Relaxed structures: R-3c Zr3O(0001) on Pmmn Cu3Al(001)

3 cells of Zr3O(0001) on 4 of Cu3Al(001), with [1-100] along [210]; the film is strained by +4.3% and −1.4% in the plane and −0.8% along its normal. The learned potential PET-MAD placed the film on the substrate, for up to three pairs of terminations. DFT then relaxed up to 6 Å on each side of the interface, with the rest of the substrate held and the rest of the film rigid, and the same atoms of each slab alone.

The strained slab of R-3c Zr3O(0001) alone (15 O and 45 Zr atoms), relaxed in r2SCAN+rVV10:
60
Lattice="8.3503 5.0961 0 -8.3503 5.0961 0 0 0 25.6" pbc="T T F"
Zr 0.781 2.099 7.227
Zr -2.003 7.194 7.227
Zr 3.564 7.194 7.227
Zr -2.02 3.813 7.29
Zr 3.547 3.814 7.289
Zr -4.812 5.624 7.308
Zr 0.755 5.623 7.307
Zr 6.322 5.624 7.307
Zr 0.763 8.909 7.289
O -1.031 2.138 8.518
O -3.814 7.234 8.518
O 1.753 7.234 8.518
Zr -0.1 0.467 9.748
Zr -5.603 3.803 9.678
Zr -0.036 3.803 9.679
Zr 5.531 3.803 9.678
Zr -2.884 5.563 9.748
Zr 2.683 5.563 9.748
Zr -2.838 2.257 9.802
Zr 2.728 2.257 9.802
Zr -0.055 7.353 9.802
O -3.83 3.883 11.039
O 1.737 3.883 11.039
O -1.047 8.979 11.039
Zr 0.784 2.199 12.33
Zr -4.816 5.524 12.293
Zr 0.751 5.524 12.293
Zr 6.318 5.524 12.293
Zr -2 7.295 12.33
Zr 3.567 7.295 12.33
Zr -2.034 3.97 12.386
Zr 3.533 3.97 12.386
Zr 0.75 9.066 12.386
O -6.614 5.602 13.621
O -1.047 5.602 13.621
O 4.52 5.602 13.621
Zr -0.059 0.629 14.948
Zr -2.846 2.143 14.854
Zr 2.721 2.143 14.854
Zr -5.668 3.927 14.89
Zr -0.101 3.927 14.89
Zr 5.466 3.927 14.89
Zr -2.842 5.725 14.948
Zr 2.725 5.725 14.948
Zr -0.062 7.239 14.854
O -1.045 2.253 16.132
O -3.828 7.349 16.132
O 1.738 7.349 16.132
Zr -2.068 3.905 17.33
Zr 3.499 3.905 17.33
Zr 0.715 9.001 17.33
Zr 0.793 2.388 17.445
Zr -4.768 5.589 17.397
Zr 0.799 5.589 17.397
Zr 6.366 5.589 17.397
Zr -1.991 7.484 17.445
Zr 3.576 7.484 17.445
O -3.853 3.992 18.386
O 1.713 3.992 18.386
O -1.07 9.088 18.386

The interface (24 Al, 72 Cu, 15 O and 45 Zr atoms), relaxed in r2SCAN+rVV10:
156
Lattice="8.3503 5.0961 0 -8.3503 5.0961 0 0 0 38.4" pbc="T T F"
Al -6.263 5.094 6.714
Al -2.088 5.094 6.714
Al 2.087 5.094 6.714
Al 6.262 5.094 6.714
Cu -2.086 2.546 6.759
Cu 2.089 2.546 6.759
Cu -2.086 7.641 6.759
Cu 2.089 7.641 6.759
Cu 0 1.275 7.359
Cu -4.174 3.814 7.36
Cu 0.001 3.814 7.36
Cu 4.176 3.814 7.36
Cu -4.175 6.371 7.359
Cu 0 6.371 7.359
Cu 4.176 6.371 7.359
Cu 0.001 8.91 7.36
Cu 2.086 1.273 8.905
Cu -2.087 3.821 8.905
Cu 2.088 3.821 8.905
Cu -2.089 6.369 8.905
Cu 2.086 6.369 8.905
Cu 6.261 6.369 8.905
Cu -2.087 8.917 8.905
Cu 2.088 8.917 8.905
Al -4.176 2.548 9.614
Al -0.001 2.548 9.614
Al 4.175 2.548 9.614
Cu -4.176 5.095 9.591
Cu 0 5.095 9.591
Cu 4.175 5.095 9.591
Al 0 7.644 9.614
Cu 0 10.191 9.591
Cu -2.087 2.546 11.096
Cu 2.088 2.546 11.096
Al -6.263 5.096 11.099
Al -2.088 5.096 11.099
Al 2.087 5.096 11.099
Al 6.263 5.096 11.099
Cu -2.087 7.643 11.096
Cu 2.088 7.643 11.096
Cu 0 1.27 11.831
Cu -4.175 3.826 11.831
Cu 0 3.826 11.831
Cu 4.175 3.826 11.831
Cu -4.175 6.366 11.831
Cu 0 6.366 11.831
Cu 4.175 6.366 11.831
Cu 0 8.922 11.831
Cu -2.088 1.278 13.28
Cu 2.088 1.278 13.28
Cu -2.088 3.818 13.28
Cu 2.088 3.818 13.28
Cu -2.088 6.374 13.28
Cu 2.088 6.374 13.28
Cu -2.088 8.914 13.28
Cu 2.088 8.914 13.28
Al 0.017 2.546 13.994
Cu -4.196 5.112 14.007
Cu 0.028 5.109 14.004
Cu 4.154 5.076 14.024
Al 4.165 7.64 13.992
Cu 0.023 10.173 14.018
Al -4.165 7.644 14.078
Al -0.009 7.644 14.069
Cu -2.082 2.523 15.438
Al 6.268 5.032 15.494
Al -2.08 5.141 15.462
Cu 2.102 2.538 15.629
Al -6.255 5.085 15.618
Al 2.096 5.081 15.622
Cu 2.088 7.631 15.593
Cu -2.083 7.638 15.663
Cu -4.186 3.819 16.143
Cu 0.029 3.825 16.143
Cu 0.029 1.251 16.158
Cu 4.161 6.349 16.168
Cu 4.159 3.826 16.304
Cu -4.191 6.344 16.272
Cu 0.036 6.35 16.26
Cu 0.034 8.918 16.289
Cu -2.069 3.835 17.51
Cu 6.283 6.316 17.567
Cu 6.275 3.832 17.939
Cu -2.069 6.305 17.887
Cu 2.135 6.351 18.021
Cu 2.144 8.875 17.985
Cu 2.082 3.796 18.073
Cu -6.271 6.337 18.064
Al -0.172 2.545 18.24
Al -3.944 2.535 18.26
Cu -0.065 5.004 18.348
Cu -0.041 0.058 18.384
Cu -4.085 4.984 18.353
Cu 4.252 5.174 18.408
Al -4.133 7.589 18.422
Al 0.006 7.598 18.427
Zr -2.051 4.017 20.33
Zr 6.338 5.844 20.428
Zr -2.02 7.593 20.572
Zr 0.842 9.257 20.61
Zr 0.851 2.415 20.712
Zr 3.569 4.097 20.665
Zr -4.794 5.836 20.681
Zr 0.761 5.765 20.655
Zr 3.441 7.536 20.76
O -3.77 4.095 21.841
O -1.004 9.203 21.824
O 1.731 4.112 21.911
Zr -2.765 5.732 23.028
Zr -0.047 0.655 23.082
Zr -2.838 2.437 23.115
Zr 2.727 5.745 23.129
Zr -0.057 7.539 23.144
Zr 2.7 2.442 23.17
Zr -5.566 4.235 23.206
Zr -0.039 4.21 23.226
Zr 5.558 4.233 23.151
O -6.595 5.841 24.419
O 4.551 5.846 24.406
O -1.024 5.856 24.418
Zr 0.78 2.389 25.654
Zr -1.971 4.16 25.691
Zr 3.596 4.16 25.691
Zr -4.788 5.931 25.747
Zr 0.778 5.931 25.747
Zr 6.345 5.931 25.747
Zr -2.004 7.485 25.654
Zr 3.563 7.485 25.654
Zr 0.813 9.256 25.691
O -1.018 2.467 26.982
O -3.802 7.563 26.982
O 1.765 7.563 26.982
Zr -5.601 4.103 28.216
Zr -0.034 4.103 28.216
Zr 5.533 4.103 28.216
Zr -0.072 0.792 28.252
Zr -2.814 2.59 28.31
Zr 2.753 2.59 28.31
Zr -2.855 5.888 28.252
Zr 2.711 5.888 28.252
Zr -0.03 7.686 28.31
O -3.8 4.214 29.493
O 1.767 4.214 29.493
O -1.016 9.31 29.493
Zr -4.823 5.866 30.691
Zr 0.744 5.866 30.691
Zr 6.311 5.866 30.691
Zr 0.828 2.453 30.759
Zr -1.962 4.349 30.806
Zr 3.605 4.349 30.806
Zr -1.956 7.549 30.759
Zr 3.611 7.549 30.759
Zr 0.821 9.445 30.806
O -6.608 5.952 31.747
O -1.041 5.952 31.747
O 4.525 5.952 31.747

The interface (24 Al, 72 Cu, 15 O and 45 Zr atoms), relaxed in r2SCAN+rVV10:
156
Lattice="8.3503 5.0961 0 -8.3503 5.0961 0 0 0 38.4" pbc="T T F"
Cu -2.086 2.546 7.112
Cu 2.089 2.546 7.112
Al -6.263 5.094 7.067
Al -2.088 5.094 7.067
Al 2.087 5.094 7.067
Al 6.262 5.094 7.067
Cu -2.086 7.641 7.112
Cu 2.089 7.641 7.112
Cu 0 1.275 7.713
Cu -4.174 3.814 7.713
Cu 0.001 3.814 7.713
Cu 4.176 3.814 7.713
Cu -4.175 6.371 7.713
Cu 0 6.371 7.713
Cu 4.176 6.371 7.713
Cu 0.001 8.91 7.713
Cu 2.086 1.273 9.259
Cu -2.087 3.821 9.259
Cu 2.088 3.821 9.259
Cu -2.089 6.369 9.259
Cu 2.086 6.369 9.259
Cu 6.261 6.369 9.259
Cu -2.087 8.917 9.259
Cu 2.088 8.917 9.259
Cu -4.176 5.095 9.944
Cu 0 5.095 9.944
Cu 4.175 5.095 9.944
Cu 0 10.191 9.944
Al -4.176 2.548 9.967
Al -0.001 2.548 9.967
Al 4.175 2.548 9.967
Al 0 7.644 9.967
Cu -2.087 2.546 11.449
Cu 2.088 2.546 11.449
Cu -2.087 7.643 11.449
Cu 2.088 7.643 11.449
Al -6.263 5.096 11.452
Al -2.088 5.096 11.452
Al 2.087 5.096 11.452
Al 6.263 5.096 11.452
Cu 0 1.27 12.184
Cu -4.175 3.826 12.184
Cu 0 3.826 12.184
Cu 4.175 3.826 12.184
Cu -4.175 6.366 12.184
Cu 0 6.366 12.184
Cu 4.175 6.366 12.184
Cu 0 8.922 12.184
Cu -2.088 1.278 13.634
Cu 2.088 1.278 13.634
Cu -2.088 3.818 13.634
Cu 2.088 3.818 13.634
Cu -2.088 6.374 13.634
Cu 2.088 6.374 13.634
Cu -2.088 8.914 13.634
Cu 2.088 8.914 13.634
Al 0.009 2.549 14.36
Cu -4.153 5.091 14.366
Cu -0.019 5.108 14.367
Cu 4.199 5.101 14.367
Al -4.151 7.644 14.399
Al 4.155 7.641 14.408
Cu -0.017 10.178 14.37
Al -0.01 7.641 14.46
Cu 2.099 2.547 15.844
Al -6.252 5.053 15.805
Al 2.095 5.133 15.796
Cu -2.082 2.545 15.891
Al -2.082 5.13 15.896
Al 6.269 5.062 15.899
Cu 2.079 7.641 15.967
Cu -2.068 7.644 16.062
Cu -0.003 1.264 16.538
Cu -0.006 3.834 16.543
Cu -4.155 3.815 16.608
Cu 4.213 3.866 16.58
Cu -4.143 6.326 16.573
Cu 4.194 6.365 16.622
Cu -0.012 6.306 16.674
Cu -0.012 8.968 16.669
Cu 2.137 3.926 17.925
Cu -6.216 6.269 17.932
Cu -2.06 3.861 18.08
Cu 6.3 6.331 18.096
Cu -6.282 3.842 18.18
Cu 2.07 6.335 18.177
Al 4.109 2.547 18.606
Al 0.277 2.55 18.627
Cu 6.255 3.869 18.609
Cu -2.114 6.322 18.579
Al -0.023 7.63 18.696
Cu 0.076 0.137 18.841
Cu -4.226 5.049 18.789
Cu 4.144 5.138 18.832
Al 4.116 7.636 18.793
Cu 0.053 4.95 18.894
O 3.325 2.534 20.247
O -2.221 2.535 20.254
O 0.413 7.629 20.427
Zr 2.217 4.199 20.878
Zr -6.004 5.962 21.049
Zr -3.171 4.194 21.09
Zr 2.37 7.744 21.149
Zr 5.173 6.022 21.17
Zr -0.456 9.309 21.246
Zr -0.465 2.621 21.341
Zr -0.487 5.994 21.332
Zr -3.237 7.795 21.301
O -4.992 4.28 22.39
O 0.575 4.287 22.464
O 6.06 4.321 22.493
Zr -4.025 5.915 23.623
Zr 1.571 5.925 23.636
Zr -1.274 0.838 23.708
Zr -4.07 2.646 23.744
Zr 1.544 2.63 23.72
Zr -6.807 4.405 23.735
Zr -1.24 4.379 23.818
Zr 4.291 4.417 23.811
Zr -1.319 7.726 23.778
O 0.549 0.934 25
O -2.253 6.025 25.017
O 3.316 6.05 25.021
Zr -0.446 2.575 26.251
Zr -3.197 4.345 26.288
Zr 2.37 4.345 26.288
Zr -6.015 6.117 26.344
Zr -0.448 6.117 26.344
Zr 5.119 6.117 26.344
Zr -3.23 7.671 26.251
Zr 2.337 7.671 26.251
Zr -0.414 9.441 26.288
O -2.245 2.673 27.585
O 3.322 2.673 27.585
O 0.539 7.769 27.585
Zr -6.817 4.304 28.804
Zr -1.25 4.304 28.804
Zr 4.317 4.304 28.804
Zr -1.305 0.981 28.864
Zr -4.038 2.78 28.915
Zr 1.529 2.78 28.915
Zr -4.088 6.077 28.864
Zr 1.478 6.077 28.864
Zr -1.255 7.876 28.915
O -5.021 4.416 30.092
O 0.546 4.416 30.092
O 6.113 4.416 30.092
Zr -0.48 2.744 31.345
Zr -5.997 6.032 31.336
Zr -0.43 6.032 31.336
Zr 5.137 6.032 31.336
Zr -3.263 7.84 31.345
Zr 2.303 7.84 31.345
Zr -3.208 4.42 31.413
Zr 2.359 4.42 31.413
Zr -0.424 9.516 31.413

The strained slab of R-3c Zr3O(0001) alone (15 O and 45 Zr atoms), relaxed in r2SCAN+rVV10:
60
Lattice="8.3503 5.0961 0 -8.3503 5.0961 0 0 0 25.6" pbc="T T F"
O -2.241 2.534 7.197
O 3.326 2.534 7.197
O 0.542 7.63 7.197
Zr -3.166 4.144 8.088
Zr 2.4 4.144 8.088
Zr -0.383 9.24 8.088
Zr -0.445 2.696 8.245
Zr -5.923 6.037 8.19
Zr -0.356 6.037 8.19
Zr 5.211 6.037 8.19
Zr -3.228 7.792 8.245
Zr 2.338 7.793 8.245
O -4.979 4.292 9.451
O 0.588 4.292 9.451
O 6.155 4.292 9.451
Zr -1.199 0.841 10.613
Zr -3.982 5.937 10.613
Zr 1.585 5.937 10.613
Zr -4.011 2.636 10.703
Zr 1.556 2.636 10.703
Zr -6.792 4.399 10.742
Zr -1.225 4.399 10.742
Zr 4.342 4.399 10.742
Zr -1.227 7.733 10.703
O 0.579 0.938 11.976
O -2.204 6.034 11.976
O 3.363 6.034 11.976
Zr -0.409 2.57 13.223
Zr -3.193 7.666 13.223
Zr 2.374 7.666 13.223
Zr -3.16 4.34 13.261
Zr 2.407 4.34 13.261
Zr -5.978 6.112 13.316
Zr -0.411 6.112 13.316
Zr 5.156 6.112 13.316
Zr -0.377 9.436 13.261
O -2.208 2.668 14.558
O 3.359 2.668 14.558
O 0.575 7.764 14.558
Zr -1.268 0.976 15.836
Zr -6.78 4.298 15.776
Zr -1.213 4.298 15.776
Zr 4.354 4.298 15.776
Zr -4.051 6.072 15.836
Zr 1.515 6.072 15.836
Zr -4.001 2.775 15.888
Zr 1.565 2.775 15.888
Zr -1.218 7.871 15.888
O -4.984 4.41 17.064
O 0.583 4.41 17.064
O 6.149 4.41 17.064
Zr -0.443 2.739 18.317
Zr -5.96 6.027 18.308
Zr -0.393 6.027 18.308
Zr 5.174 6.027 18.308
Zr -3.227 7.835 18.317
Zr 2.34 7.835 18.317
Zr -3.171 4.415 18.386
Zr 2.396 4.415 18.386
Zr -0.387 9.511 18.386
